Relaxed point defects in Ca2SeO (Pmmm)

Each is one defect in a periodic cell, named by the atoms that it adds and removes. Nearby atoms may have rearranged, and its site needn't be the most stable one. Unless it was free, the lattice is the bulk crystal's, which may come from another functional.

One interstitial Ca atom (Ca49O24Se24, charge +2), loosely relaxed in r2SCAN:
97
Lattice="3.9834 -9.2086 0 11.9501 0 0 0 4.6043 17.8631" pbc="T T T"
Se 10.003 -6.857 0.022
Se 13.885 -6.833 0.019
Se 6.026 -2.369 0.015
Se 9.917 -2.343 0.019
Ca 7.971 0.001 0.002
Ca 1.989 0.011 1.297
O 3.943 -0.005 2.231
O 11.98 0.009 2.216
O 3.982 -4.603 2.289
O 7.974 -4.626 2.295
O 11.945 -4.576 2.295
O 7.967 0.002 2.299
Ca 11.948 -6.887 2.508
Ca 7.972 -2.317 2.508
Ca 3.94 -6.877 2.566
Ca 8.016 -6.89 2.565
Ca 4.027 -2.33 2.559
Ca 11.907 -2.31 2.567
Ca 5.994 -4.617 3.506
Ca 9.961 -4.6 3.539
Ca 13.924 -4.59 3.508
Ca 6.026 -0.007 3.563
Ca 9.913 0.009 3.559
O 5.978 -6.97 3.717
O 9.971 -6.917 3.743
O 13.93 -6.898 3.739
O 5.986 -2.308 3.739
O 9.95 -2.288 3.742
O 1.995 -2.241 3.723
Ca 2.01 0 4.065
Se 3.979 -4.605 5.93
Se 7.98 -4.61 5.94
Se 11.945 -4.6 5.935
Se 7.965 0.001 5.943
Ca 9.981 -6.897 6.035
Ca 13.922 -6.894 6.032
Ca 6.003 -2.322 6.035
Ca 9.939 -2.302 6.034
Se 4.032 0 6.02
Se 11.919 0.004 6.012
Ca 5.979 -6.774 6.092
Ca 1.989 -2.43 6.091
Se 9.963 -6.905 8.932
Se 13.94 -6.894 8.923
Ca 11.941 -4.614 8.94
Se 5.979 -2.314 8.934
Se 9.968 -2.302 8.925
Ca 7.969 -0.006 8.931
Se 5.98 -6.898 8.954
Ca 3.984 -4.602 8.971
Ca 7.98 -4.593 8.956
Se 13.936 -2.303 8.951
Ca 3.997 -0.002 8.99
Ca 11.94 0.014 8.972
Ca 5.975 -2.318 11.835
Ca 9.964 -2.286 11.827
Ca 13.934 -2.276 11.847
Ca 5.981 2.283 11.833
Ca 9.952 2.294 11.826
Se 3.976 -4.593 11.932
Se 7.972 -4.604 11.926
Se 11.95 -4.602 11.887
Se 3.984 0.005 11.946
Se 7.963 -0.012 11.903
Se 11.953 0.018 11.928
Ca 1.989 2.324 11.852
O 5.981 -2.314 14.109
O 9.981 -2.299 14.106
O 13.91 -2.287 14.119
O 1.984 2.32 14.121
O 6.004 2.293 14.11
O 9.933 2.307 14.104
Ca 10.011 -4.607 14.245
Ca 13.884 -4.596 14.252
Ca 1.969 0.012 14.34
Ca 5.999 -0.007 14.329
Ca 9.956 0.004 14.306
Ca 5.972 -4.6 14.372
Ca 3.97 -2.283 15.242
Ca 3.999 2.287 15.24
Ca 7.986 -2.297 15.252
Ca 11.941 -2.289 15.34
Ca 7.973 2.294 15.336
Ca 11.925 2.303 15.255
O 3.896 -4.595 15.531
O 8.051 -4.608 15.529
O 11.946 -4.602 15.584
O 3.985 0.003 15.55
O 7.984 -0.014 15.56
O 11.931 0.02 15.563
Ca 8.467 -4.626 17.668
Ca 15.419 -4.583 17.67
Se 5.968 -2.271 17.748
Ca 3.982 0 17.828
Ca 7.977 -0.027 17.841
Ca 11.937 0.038 17.843
Se 1.996 2.281 17.758

One interstitial Ca atom (Ca49O24Se24, charge +1, atomic moments summing to 0.4 μB), relaxed in r2SCAN:
97
Lattice="3.9834 -9.2086 0 11.9501 0 0 0 4.6043 17.8631" pbc="T T T"
Ca 11.947 -9.207 0
Se 10.004 -6.846 0.015
Se 13.892 -6.818 0.021
Se 6.018 -2.386 0.02
Se 9.916 -2.358 0.016
Ca 1.991 0.002 1.289
O 3.948 -0.007 2.237
O 11.982 0.008 2.229
O 3.984 -4.604 2.3
O 7.971 -4.625 2.306
O 11.945 -4.579 2.307
O 7.967 0.002 2.304
Ca 8.016 -6.891 2.548
Ca 11.946 -6.889 2.489
Ca 4.027 -2.331 2.548
Ca 7.971 -2.315 2.488
Ca 3.943 -6.877 2.551
Ca 11.904 -2.313 2.552
Ca 5.994 -4.616 3.509
Ca 9.958 -4.603 3.536
Ca 13.925 -4.592 3.507
Ca 6.024 -0.006 3.556
Ca 9.913 0.008 3.553
O 5.979 -6.964 3.717
O 9.968 -6.917 3.737
O 13.932 -6.9 3.731
O 5.986 -2.308 3.733
O 9.948 -2.29 3.736
O 1.993 -2.244 3.717
Ca 2.005 0 4.055
Se 3.984 -4.605 5.936
Se 7.969 -4.604 5.943
Se 11.948 -4.602 5.935
Se 7.97 -0.002 5.944
Ca 9.976 -6.899 6.024
Ca 13.923 -6.89 6.019
Ca 5.995 -2.316 6.024
Ca 9.945 -2.305 6.023
Se 4.035 0 6.013
Se 11.907 0.008 6.004
Ca 5.982 -6.788 6.083
Ca 1.988 -2.418 6.08
Se 13.941 -6.895 8.915
Ca 11.94 -4.611 8.932
Se 5.976 -2.313 8.927
Se 9.965 -2.299 8.917
Se 13.938 -2.3 8.945
Ca 7.967 -0.004 8.93
Se 5.978 2.3 8.922
Se 5.982 -6.896 8.952
Ca 3.981 -4.6 8.96
Ca 7.982 -4.594 8.95
Ca 3.992 -0.001 8.973
Ca 11.945 0.013 8.96
Ca 5.977 -2.318 11.848
Ca 9.964 -2.285 11.831
Ca 5.983 2.282 11.835
Ca 9.946 2.293 11.831
Se 3.978 -4.595 11.922
Se 7.971 -4.604 11.92
Se 11.948 -4.6 11.882
Ca 13.932 -2.274 11.851
Se 3.983 0.004 11.936
Se 7.965 -0.014 11.901
Se 11.954 0.023 11.921
Ca 1.992 2.327 11.865
O 5.98 -2.313 14.123
O 9.98 -2.297 14.106
O 13.912 -2.287 14.12
O 1.986 2.321 14.133
O 6.003 2.294 14.109
O 9.933 2.305 14.106
Ca 10.007 -4.605 14.257
Ca 13.887 -4.597 14.259
Ca 1.972 0.012 14.349
Ca 5.996 -0.005 14.335
Ca 9.957 0.004 14.319
Ca 5.973 -4.6 14.391
Ca 3.965 -2.284 15.269
Ca 7.992 -2.297 15.279
Ca 4.005 2.289 15.269
Ca 11.921 2.303 15.282
Ca 11.94 -2.289 15.359
Ca 7.97 2.296 15.357
O 3.896 -4.595 15.528
O 8.051 -4.608 15.527
O 3.987 0.003 15.545
O 11.948 -4.601 15.566
O 7.979 -0.012 15.55
O 11.934 0.019 15.554
Ca 8.475 -4.615 17.684
Ca 15.422 -4.585 17.687
Se 5.973 -2.254 17.761
Ca 3.983 0 17.836
Ca 7.987 -0.024 17.846
Ca 11.929 0.03 17.848
Se 1.996 2.255 17.769

O in place of one Ca atom (Ca47O25Se24, charge -2), relaxed in r2SCAN:
96
Lattice="3.9834 -9.2086 0 11.9501 0 0 0 4.6043 17.8631" pbc="T T T"
Ca 3.972 -4.619 0.029
O 4.301 0.004 2.142
O 11.653 -0.005 2.137
O 7.968 -4.642 2.232
O 12.001 -4.55 2.247
O 7.997 0.001 2.215
O 4 -4.622 2.266
Ca 12.007 -6.869 2.426
Ca 7.973 -2.332 2.43
Ca 4.108 -7.074 2.621
Ca 7.892 -7.046 2.605
Ca 3.928 -2.167 2.568
Ca 12.112 -2.135 2.646
Ca 5.961 -4.612 3.441
Ca 9.985 -4.59 3.354
Ca 14.01 -4.609 3.489
Ca 6.09 0.011 3.452
Ca 9.895 -0.012 3.501
O 10.043 -6.87 3.686
O 13.926 -6.915 3.727
O 6.034 -2.315 3.703
O 9.933 -2.319 3.705
O 6.009 -6.827 3.769
O 2.07 -2.379 3.768
Ca 5.954 -7.16 5.921
Ca 10.1 -6.709 5.945
Se 8.003 -4.673 5.933
Se 3.988 -4.63 5.95
Se 12.004 -4.51 5.935
Ca 2.012 -2.029 5.914
Se 7.886 -0.005 5.945
Ca 13.933 -6.87 5.974
Ca 6.072 -2.514 5.958
Ca 9.929 -2.354 5.959
Se 11.716 -0.013 5.975
Se 4.671 0 6.086
O 2.86 0.014 6.595
Ca 3.817 0.019 8.802
Se 5.876 -6.866 8.939
Se 9.918 -6.858 8.925
Ca 3.922 -4.603 8.877
Ca 7.907 -4.633 8.898
Ca 11.896 -4.575 8.9
Se 5.919 -2.359 8.929
Se 9.88 -2.297 8.922
Se 13.865 -2.335 8.932
Ca 7.848 -0.008 8.891
Ca 11.876 -0.003 8.885
Se 9.876 2.296 8.92
Ca 5.918 -2.308 11.829
Ca 9.916 -2.3 11.829
Ca 13.906 -2.293 11.829
Ca 1.956 2.3 11.834
Ca 5.925 2.299 11.826
Ca 9.909 2.299 11.828
Se 3.944 -4.615 11.886
Se 7.923 -4.602 11.892
Se 11.914 -4.601 11.889
Se 3.941 -0.002 11.858
Se 7.922 -0.009 11.878
Se 11.902 0.004 11.879
O 5.936 -2.306 14.098
O 9.932 -2.299 14.088
O 13.915 -2.297 14.093
O 1.971 2.303 14.103
O 5.941 2.298 14.092
O 9.921 2.299 14.086
Ca 5.951 -4.607 14.34
Ca 9.94 -4.606 14.311
Ca 13.907 -4.601 14.312
Ca 1.979 0.003 14.334
Ca 5.937 -0.004 14.326
Ca 9.934 0 14.344
Ca 3.949 -2.302 15.346
Ca 7.942 -2.309 15.311
Ca 11.927 -2.288 15.338
Ca 7.934 2.29 15.334
Ca 11.918 2.31 15.311
Ca 3.965 2.3 15.353
O 3.945 -4.604 15.504
O 7.959 -4.605 15.508
O 11.924 -4.604 15.513
O 3.962 -0.001 15.54
O 7.93 -0.017 15.51
O 11.939 0.019 15.517
Se 9.911 2.263 17.748
Ca 8.004 -4.591 17.83
Ca 11.949 -4.603 17.815
Se 5.959 -2.335 17.808
Se 9.988 -2.264 17.759
Se 13.906 -2.267 17.757
Ca 7.95 -0.067 17.833
Ca 11.963 0.08 17.844
Se 2.001 2.336 17.807
Se 5.991 2.263 17.78
Ca 11.888 4.592 17.829

O in place of one Ca atom (Ca47O25Se24, charge -4), relaxed in r2SCAN:
96
Lattice="3.9834 -9.2086 0 11.9501 0 0 0 4.6043 17.8631" pbc="T T T"
Se 6.018 -2.305 0.002
Ca 12.216 -9.185 0.075
Se 9.824 -2.477 0.078
O 14.01 -8.503 1.156
Ca 3.733 -7.096 2.092
O 3.983 -4.685 2.238
O 12.012 -4.666 2.249
Ca 12.075 -7.008 2.274
O 7.936 -4.684 2.273
O 4.026 -0.053 2.295
Ca 3.992 -2.355 2.439
O 12.197 -0.163 2.359
O 7.769 -0.134 2.368
Ca 7.997 -6.965 2.458
Ca 7.907 -2.382 2.499
Ca 12.059 -2.374 2.523
Ca 9.972 -0.08 3.207
Ca 10.011 -4.67 3.346
Ca 5.909 -4.75 3.421
Ca 13.991 -4.694 3.451
Ca 2.062 -0.025 3.529
Ca 5.951 -0.049 3.553
O 13.948 -6.957 3.694
O 10.005 -6.943 3.695
O 5.928 -2.413 3.74
O 9.988 -2.383 3.682
O 6.073 -6.973 3.755
O 2.08 -2.391 3.758
Ca 13.98 -7.041 5.9
Ca 10.016 -6.914 5.93
Se 8.01 -4.65 5.937
Se 11.991 -4.64 5.926
Ca 9.99 -2.321 5.904
Se 7.972 -0.073 5.948
Ca 6.013 -6.957 5.967
Se 4.002 -4.693 5.969
Ca 2.04 -2.371 5.984
Ca 5.996 -2.413 5.964
Se 4.031 -0.058 6.004
Se 12.002 -0.074 5.973
Se 9.973 2.261 8.848
Ca 4.01 -4.671 8.938
Ca 8.012 -4.634 8.904
Ca 11.985 -4.61 8.886
Se 5.999 -2.381 8.9
Se 2.036 -2.344 8.918
Se 9.993 -2.319 8.859
Ca 4.03 -0.053 8.939
Ca 7.983 -0.064 8.878
Ca 11.992 -0.028 8.922
Se 2.043 2.261 8.901
Se 6.021 2.275 8.872
Se 8.043 -4.615 11.821
Se 11.96 -4.562 11.802
Ca 9.983 -2.279 11.836
Se 4.074 -0.051 11.827
Se 7.957 -0.072 11.786
Se 11.961 0.019 11.841
Ca 6.029 2.31 11.826
Ca 9.926 2.298 11.801
Se 3.997 -4.655 11.884
Ca 6.001 -2.447 11.886
Ca 13.96 -2.248 11.91
Ca 2.068 2.267 11.875
O 9.632 2.312 13.929
O 2.287 2.293 14.01
O 5.992 -2.38 14.104
O 9.958 -2.303 14.061
O 13.938 -2.283 14.077
O 6.058 2.311 14.056
Ca 10.033 -4.587 14.335
Ca 6.03 -0.035 14.254
Ca 14.031 -4.725 14.4
Ca 9.998 0.126 14.356
Ca 5.821 -4.792 14.612
Ca 1.884 0.161 14.655
Ca 7.979 -2.336 15.279
Ca 11.979 -2.303 15.318
Ca 3.947 -2.241 15.316
Ca 4.119 2.319 15.293
Ca 7.952 2.294 15.41
O 8.037 -4.605 15.55
O 11.805 -0.081 15.509
O 7.945 -0.038 15.528
O 4.155 0.072 15.489
O 11.995 -4.615 15.576
O 3.891 -4.448 15.641
Se 13.947 -1.656 17.416
Ca 11.921 0.208 17.689
Se 5.998 -2.349 17.844
Ca 7.953 -0.087 17.819
Ca 4.082 0.081 17.779
Se 2.093 2.356 17.833
Ca 11.744 4.404 17.844
Ca 4.037 4.59 17.842
Se 9.977 -2.332 17.855

O in place of one Ca atom (Ca47O25Se24, charge -3, atomic moments summing to 0.7 μB), relaxed in r2SCAN:
96
Lattice="3.9834 -9.2086 0 11.9501 0 0 0 4.6043 17.8631" pbc="T T T"
Ca 12.163 -9.183 0.035
Se 2.094 -2.297 0.002
Se 6.015 -2.319 0.001
Se 9.861 -2.423 0.086
O 14.059 -8.323 1.05
Ca 3.899 -7.059 2.261
Ca 12.028 -6.976 2.343
O 4.002 -4.683 2.253
O 7.943 -4.676 2.277
O 11.997 -4.664 2.259
O 12.151 -0.161 2.344
O 7.828 -0.107 2.33
O 4.017 -0.048 2.286
Ca 3.996 -2.354 2.447
Ca 7.98 -6.961 2.461
Ca 7.922 -2.372 2.489
Ca 12.04 -2.381 2.531
Ca 9.978 -0.053 3.211
Ca 9.992 -4.656 3.387
Ca 5.937 -4.708 3.454
Ca 13.991 -4.69 3.458
Ca 2.057 -0.05 3.522
Ca 5.963 -0.044 3.52
O 5.991 -6.973 3.706
O 13.964 -6.962 3.695
O 9.996 -6.94 3.687
O 2.071 -2.389 3.749
O 5.945 -2.386 3.728
O 9.977 -2.353 3.681
Ca 13.967 -7.022 5.919
Ca 10.001 -6.925 5.938
Se 7.995 -4.651 5.907
Se 11.973 -4.635 5.918
Ca 9.98 -2.309 5.914
Se 7.976 -0.061 5.924
Ca 5.99 -6.959 5.955
Se 4.002 -4.682 5.954
Ca 2.033 -2.374 5.984
Ca 5.989 -2.382 5.965
Se 11.99 -0.066 5.951
Se 4.01 -0.042 5.966
Ca 4.007 -4.663 8.931
Ca 8.007 -4.631 8.891
Ca 11.974 -4.617 8.895
Se 5.995 -2.375 8.888
Se 2.022 -2.341 8.911
Se 9.991 -2.313 8.859
Ca 7.972 -0.056 8.884
Ca 4.031 -0.048 8.93
Ca 11.986 -0.027 8.92
Se 2.03 2.262 8.88
Se 6.012 2.278 8.871
Se 9.975 2.261 8.858
Se 8.038 -4.609 11.823
Se 11.956 -4.57 11.822
Ca 9.979 -2.275 11.838
Se 4.05 -0.055 11.842
Se 7.96 -0.07 11.807
Ca 2.076 2.289 11.84
Ca 6.02 2.293 11.828
Ca 9.922 2.283 11.813
Se 4.001 -4.656 11.882
Ca 6.003 -2.421 11.869
Ca 13.966 -2.291 11.898
Se 11.972 0.011 11.858
O 2.29 2.297 13.983
O 9.653 2.29 13.953
O 5.991 -2.367 14.099
O 9.965 -2.307 14.071
O 13.947 -2.295 14.083
O 6.032 2.294 14.073
Ca 10.011 -4.604 14.325
Ca 6.015 -0.037 14.277
Ca 14.049 -4.753 14.41
Ca 10.041 0.12 14.398
Ca 5.836 -4.782 14.549
Ca 1.885 0.152 14.512
Ca 3.957 -2.257 15.287
Ca 7.981 -2.336 15.269
Ca 11.98 -2.338 15.28
Ca 4.084 2.305 15.31
Ca 7.944 2.283 15.394
O 4.081 0.04 15.519
O 7.958 -0.041 15.544
O 8.022 -4.612 15.552
O 11.989 -4.632 15.58
O 3.924 -4.452 15.636
O 11.892 -0.129 15.551
Se 13.928 -1.854 17.534
Ca 11.919 0.184 17.722
Se 5.989 -2.35 17.847
Ca 7.966 -0.078 17.827
Ca 4.082 0.047 17.803
Ca 11.846 4.421 17.822
Ca 4.03 4.585 17.835
Se 9.977 -2.335 17.86

Se in place of one Ca atom (Ca47O24Se25, charge +2), loosely relaxed in r2SCAN:
96
Lattice="3.9834 -9.2086 0 11.9501 0 0 0 4.6043 17.8631" pbc="T T T"
Se 5.974 -6.919 0.007
Ca 3.989 -4.606 0.001
Ca 7.958 -4.606 0
Ca 0 -0.001 0.003
O 3.984 -4.606 2.302
O 7.963 -4.606 2.303
O 11.951 -4.604 2.289
O 3.99 -0.001 2.282
O 7.956 -0.001 2.276
O 11.951 -0.001 2.334
Ca 3.986 -6.907 2.494
Ca 7.974 -6.904 2.49
Ca 11.939 -6.902 2.475
Ca 3.992 -2.307 2.487
Ca 7.952 -2.308 2.484
Ca 11.955 -2.303 2.485
Ca 5.972 -4.609 3.501
Ca 9.96 -4.602 3.484
Ca 13.942 -4.604 3.486
Ca 2.029 -0.003 3.468
Ca 5.975 -0.001 3.491
Ca 9.921 0.002 3.455
O 5.968 -6.919 3.744
O 9.962 -6.899 3.721
O 13.943 -6.915 3.731
O 1.985 -2.296 3.737
O 5.973 -2.31 3.728
O 9.966 -2.292 3.727
Ca 9.924 -2.296 5.949
Ca 5.993 -6.909 5.986
Ca 9.961 -6.905 5.975
Ca 13.915 -6.906 5.964
Se 3.968 -4.621 5.987
Se 7.984 -4.592 5.999
Se 11.958 -4.594 6.004
Ca 2.02 -2.311 5.982
Ca 5.971 -2.303 5.985
Se 3.986 -0.001 5.954
Se 7.959 0.002 5.95
Se 11.932 -0.007 6.165
Se 10.008 -6.834 8.927
Ca 7.824 -4.797 8.923
Ca 4.035 -4.643 8.926
Ca 11.862 -4.446 8.923
Se 6.012 -2.352 8.934
Se 13.853 -2.205 8.927
Se 10.135 -1.9 8.922
Ca 3.96 -0.007 8.927
Ca 7.861 0.023 8.927
Se 11.849 -0.043 8.925
Se 10.145 1.956 8.923
Se 1.92 2.2 8.927
Se 11.938 -0.011 11.694
Se 11.963 -4.598 11.841
Se 3.968 -4.615 11.869
Se 7.987 -4.593 11.852
Ca 5.972 -2.303 11.871
Ca 9.927 -2.287 11.899
Ca 13.968 -2.306 11.87
Se 3.993 0.001 11.899
Se 7.954 0.006 11.905
Ca 2.006 2.299 11.87
Ca 5.977 2.302 11.872
Ca 9.937 2.298 11.889
O 5.971 -2.309 14.127
O 9.963 -2.29 14.121
O 13.939 -2.294 14.116
O 1.985 2.294 14.113
O 5.976 2.311 14.125
O 9.961 2.296 14.122
Ca 5.97 -4.607 14.359
Ca 9.959 -4.601 14.357
Ca 13.945 -4.602 14.366
Ca 2.028 -0.001 14.379
Ca 5.972 0 14.361
Ca 9.925 0.004 14.394
Ca 3.991 -2.306 15.37
Ca 7.953 -2.305 15.365
Ca 11.954 -2.3 15.358
Ca 3.991 2.306 15.361
Ca 7.954 2.307 15.367
Ca 11.952 2.305 15.362
O 7.967 -4.604 15.545
O 11.95 -4.602 15.544
O 11.954 0.002 15.519
O 3.984 -4.604 15.565
O 3.988 0 15.569
O 7.957 0.001 15.569
Ca 7.972 -4.605 17.849
Ca 11.942 -4.604 17.846
Se 9.959 -2.291 17.843
Ca 11.952 0.003 17.848
Se 13.941 -2.304 17.856
Se 1.99 2.302 17.854
Se 5.975 2.302 17.857
Se 9.96 2.302 17.856

Se in place of one Ca atom (Ca47O24Se25, charge -2), relaxed in r2SCAN:
96
Lattice="3.9834 -9.2086 0 11.9501 0 0 0 4.6043 17.8631" pbc="T T T"
Se 5.983 -6.895 0.004
Se 9.959 -6.885 0.01
Se 13.942 -6.89 0.008
Ca 3.982 -4.601 0.019
Ca 11.959 -4.578 0.023
Se 1.996 -2.283 0.026
Se 5.977 -2.296 0.005
Se 9.956 -2.281 0.003
Ca 3.994 -0.004 0.002
O 3.963 -4.585 2.308
O 7.97 -4.581 2.279
O 11.94 -4.571 2.309
O 4.004 0.007 2.283
O 7.945 0.021 2.278
O 11.936 0.03 2.266
Ca 7.979 -6.884 2.497
Ca 11.939 -6.877 2.52
Ca 7.952 -2.283 2.506
Ca 11.933 -2.264 2.543
Ca 3.961 -6.885 2.593
Ca 3.958 -2.295 2.574
Ca 5.976 -4.585 3.513
Ca 9.954 -4.592 3.514
Ca 2.022 0.033 3.473
Ca 5.975 0.016 3.524
Ca 9.923 0.027 3.506
Ca 13.915 -4.561 3.583
O 6.017 -6.866 3.69
O 9.947 -6.892 3.724
O 13.885 -6.862 3.724
O 5.971 -2.284 3.728
O 9.929 -2.284 3.719
O 1.944 -2.256 3.77
Se 12.01 0.376 5.591
Se 3.964 -4.556 5.902
Se 7.939 -4.619 5.918
Se 11.9 -4.608 5.928
Se 3.953 0.007 5.939
Se 7.938 0.003 5.89
Ca 9.956 -6.916 6.027
Ca 6.012 -6.827 6.029
Ca 9.796 -2.405 6.011
Ca 5.896 -2.286 6.031
Ca 13.926 -6.858 6.055
Ca 1.762 -2.164 6.133
Se 11.277 -0.84 7.681
Se 6.033 -6.844 8.93
Ca 4.048 -4.662 8.938
Se 6.063 -2.265 8.922
Ca 3.909 -0.031 8.945
Ca 8.297 -0.02 8.88
Se 6.018 2.222 8.931
Se 13.902 -6.715 8.956
Ca 7.949 -4.729 8.966
Ca 12.003 -4.59 8.972
Se 2.198 -2.502 8.991
Se 9.856 -2.631 9.105
Ca 6.01 -2.309 11.825
Ca 13.93 -2.272 11.835
Ca 1.969 2.25 11.832
Ca 6.007 2.297 11.838
Ca 10.026 2.273 11.831
Ca 10.021 -2.274 11.908
Se 4.01 -0.005 11.946
Se 8.005 -0.001 11.922
Se 4.024 -4.619 11.978
Se 7.98 -4.633 11.977
Se 11.972 -4.608 11.995
Se 11.964 -0.012 12.071
O 5.998 -2.298 14.13
O 5.99 2.298 14.138
O 9.958 -2.304 14.188
O 13.967 -2.303 14.156
O 2.015 2.299 14.154
O 9.967 2.309 14.152
Ca 5.994 -4.609 14.325
Ca 9.965 -4.604 14.349
Ca 13.957 -4.6 14.331
Ca 5.989 0.001 14.334
Ca 1.991 -0.001 14.362
Ca 9.983 0.01 14.369
Ca 4.004 -2.299 15.329
Ca 11.968 -2.292 15.342
Ca 3.996 2.3 15.337
Ca 7.98 2.313 15.33
Ca 11.965 2.31 15.328
Ca 7.97 -2.3 15.356
O 4.002 -4.598 15.573
O 7.977 -4.604 15.584
O 11.959 -4.594 15.58
O 4.006 0.002 15.586
O 7.969 0.009 15.575
O 11.963 0.011 15.625
Ca 3.985 -4.58 17.859
Ca 11.951 -4.587 17.859
Ca 7.968 0.019 17.856

Se in place of one Ca atom (Ca47O24Se25, charge -4), loosely relaxed in r2SCAN:
96
Lattice="3.9834 -9.2086 0 11.9501 0 0 0 4.6043 17.8631" pbc="T T T"
Ca 12.065 -9.194 0.001
Se 6.265 -6.501 0.004
Ca 11.877 -4.617 0.001
Ca 8.091 -4.497 0.003
Se 2.186 -2.817 0.004
Se 9.868 -2.367 -0.001
Se 5.997 -2.224 0.004
Ca 3.444 -0.032 0
Ca 4.012 -7.203 2.118
Ca 12.003 -2.01 2.114
O 4.061 -4.691 2.28
O 8.022 -4.577 2.342
O 11.899 -4.55 2.277
O 3.954 -0.018 2.285
O 7.94 0.016 2.31
Ca 7.999 -6.892 2.433
Ca 4.002 -2.34 2.419
Ca 11.931 -6.884 2.452
Ca 7.967 -2.292 2.494
O 11.881 -0.002 2.984
Ca 13.959 -4.611 3.264
Ca 5.967 -4.679 3.435
Ca 5.94 -0.001 3.439
Ca 10.015 -4.528 3.489
Ca 2.032 -0.012 3.609
O 6.06 -6.928 3.741
O 9.959 -6.904 3.739
O 13.847 -6.87 3.73
O 2.057 -2.329 3.696
O 5.966 -2.312 3.721
Ca 9.866 0.014 3.684
O 9.856 -2.288 3.806
Ca 13.953 -6.833 5.945
Se 3.987 -4.603 5.942
Ca 1.955 -2.356 5.928
Ca 5.952 -6.908 5.978
Ca 9.944 -6.897 5.972
Se 7.957 -4.613 5.998
Se 11.929 -4.604 5.981
Ca 5.969 -2.321 5.955
Ca 9.96 -2.308 6.025
Se 3.986 -0.009 5.987
Se 7.925 0.01 6.009
Se 11.933 0.005 6.129
Se 13.917 -6.894 8.9
Ca 3.974 -4.599 8.868
Ca 7.954 -4.617 8.941
Ca 11.939 -4.596 8.934
Se 5.978 -2.292 8.913
Se 13.93 -2.299 8.918
Ca 3.97 -0.008 8.933
Ca 7.958 0.008 8.935
Se 5.958 2.298 8.935
Se 9.932 -2.315 8.97
Ca 11.939 -0.001 8.982
Se 1.997 2.29 8.955
Se 3.979 -4.603 11.721
Ca 9.955 2.302 11.844
Se 7.965 -4.616 11.881
Se 11.908 -4.597 11.855
Ca 5.951 -2.3 11.888
Ca 9.94 -2.3 11.908
Ca 13.957 -2.232 11.905
Se 3.987 0.004 11.891
Se 7.96 -0.009 11.875
Se 11.927 0.004 11.911
Ca 1.964 2.249 11.938
Ca 5.965 2.287 11.901
O 6.054 -2.319 14.126
O 9.954 -2.298 14.137
O 13.853 -2.264 14.126
O 5.96 2.295 14.137
O 9.858 2.317 14.065
Ca 13.845 -4.588 14.174
O 2.057 2.277 14.169
Ca 6.012 -4.614 14.257
Ca 9.923 -4.605 14.429
Ca 5.965 -0.067 14.423
Ca 10.008 0.077 14.386
Ca 2 -0.004 14.59
O 3.91 -4.608 14.868
Ca 7.995 -2.286 15.438
Ca 11.932 -2.279 15.408
Ca 3.999 2.263 15.447
Ca 7.962 2.313 15.371
O 8.013 0.028 15.527
O 7.938 -4.622 15.58
O 11.926 -4.588 15.555
O 4.055 -0.087 15.573
O 11.897 0.054 15.59
Ca 4.009 -2.595 15.726
Ca 11.998 2.593 15.743
Se 4.57 -4.596 17.852
Se 9.957 -2.355 17.859
Se 13.8 -2.159 17.855
Ca 4.164 -0.074 17.86

Se in place of one Ca atom (Ca47O24Se25, charge +1, atomic moments summing to 0.7 μB), loosely relaxed in r2SCAN:
96
Lattice="3.9834 -9.2086 0 11.9501 0 0 0 4.6043 17.8631" pbc="T T T"
Se 5.971 -6.91 0.002
Ca 11.949 0.001 0.007
O 3.976 -4.602 2.295
O 7.964 -4.606 2.293
O 11.953 -4.607 2.283
O 3.982 0.002 2.287
O 7.963 -0.005 2.282
O 11.95 -0.001 2.336
Ca 3.984 -6.905 2.498
Ca 7.968 -6.903 2.508
Ca 11.944 -6.906 2.487
Ca 3.983 -2.304 2.499
Ca 7.96 -2.31 2.507
Ca 11.953 -2.304 2.494
Ca 5.969 -4.607 3.502
Ca 9.961 -4.605 3.496
Ca 13.939 -4.604 3.501
Ca 2.02 0.002 3.5
Ca 5.974 0 3.497
Ca 9.928 -0.006 3.486
O 5.961 -6.914 3.74
O 9.965 -6.905 3.722
O 13.946 -6.918 3.728
O 1.98 -2.294 3.74
O 5.966 -2.305 3.726
O 9.975 -2.297 3.739
Se 7.966 -4.605 5.934
Se 3.973 0.009 5.949
Se 7.969 -0.01 5.94
Ca 5.992 -6.885 6.007
Ca 9.96 -6.909 5.994
Ca 13.923 -6.907 5.97
Se 3.97 -4.616 5.966
Se 11.966 -4.615 5.974
Ca 2.008 -2.312 6.005
Ca 5.968 -2.3 5.994
Ca 9.936 -2.318 6.002
Se 11.94 0.011 6.172
Se 10.059 -6.897 8.924
Se 6.05 -6.785 8.929
Ca 4.04 -4.571 8.928
Ca 7.974 -4.598 8.926
Ca 11.838 -4.451 8.927
Se 9.869 -2.368 8.925
Se 5.926 -2.291 8.927
Se 13.864 -2.257 8.925
Ca 7.945 -0.087 8.928
Ca 3.925 0.025 8.928
Se 11.852 0.083 8.928
Se 10.189 1.971 8.926
Se 11.942 0.008 11.687
Ca 9.936 -2.315 11.846
Ca 13.957 -2.313 11.845
Ca 2.01 2.328 11.848
Se 3.971 -4.616 11.89
Se 7.966 -4.598 11.919
Se 11.967 -4.62 11.873
Ca 5.966 -2.298 11.861
Se 3.975 0.01 11.905
Se 7.971 -0.005 11.913
Ca 5.975 2.299 11.856
Ca 9.94 2.301 11.883
O 5.963 -2.302 14.129
O 9.973 -2.293 14.108
O 13.932 -2.293 14.11
O 1.976 2.299 14.114
O 5.977 2.306 14.126
O 9.966 2.293 14.125
Ca 9.959 -4.602 14.345
Ca 13.943 -4.602 14.349
Ca 2.019 0.005 14.349
Ca 5.967 -4.604 14.356
Ca 5.971 0.002 14.353
Ca 9.93 -0.004 14.366
Ca 7.96 -2.305 15.34
Ca 11.953 -2.303 15.349
Ca 3.984 2.309 15.344
Ca 3.981 -2.302 15.358
Ca 7.959 2.304 15.353
Ca 11.95 2.305 15.359
O 11.953 -4.605 15.55
O 11.953 0.001 15.517
O 3.977 -4.601 15.571
O 7.966 -4.601 15.555
O 3.98 0.004 15.562
O 7.963 -0.002 15.564
Se 9.959 -2.299 17.847
Ca 11.95 -0.001 17.845
Ca 7.961 4.6 17.849
Ca 7.968 -4.601 17.852
Se 13.94 -2.304 17.858
Ca 3.984 0.004 17.859
Ca 7.961 -0.004 17.86
Se 1.988 2.305 17.858
Se 5.973 2.301 17.857
Se 9.958 2.299 17.859
